Relaxed crystal structures

Sr2MgH6 (P-3), relaxed in r2SCAN+rVV10:
{"group": "P-3", "cell": {"a": 5.502, "c": 4.138}, "sites": [["Sr", "2d", "1/3", "2/3", 0.2645], ["Mg", "1a", 0, 0, 0], ["H", "6g", 0.212, 0.8591, 0.7656]]}

SrSbBr (P21/m), relaxed in r2SCAN+rVV10:
{"group": "P2_1/m", "cell": {"a": 4.392, "b": 4.344, "c": 9.49, "beta": 90.7}, "sites": [["Sr", "2e", 0.2403, 0.25, 0.2784], ["Sb", "2e", 0.7246, 0.25, 0.0019], ["Br", "2e", 0.2539, 0.25, 0.6178]]}

SrSbBr (C2/m), relaxed in r2SCAN+rVV10:
{"group": "C2/m", "cell": {"a": 6.161, "b": 6.175, "c": 9.498, "beta": 90.57}, "sites": [["Sr", "4i", 0.2441, 0, 0.2783], ["Sb", "4g", 0, 0.2662, 0], ["Br", "4i", 0.2522, 0, 0.6177]]}
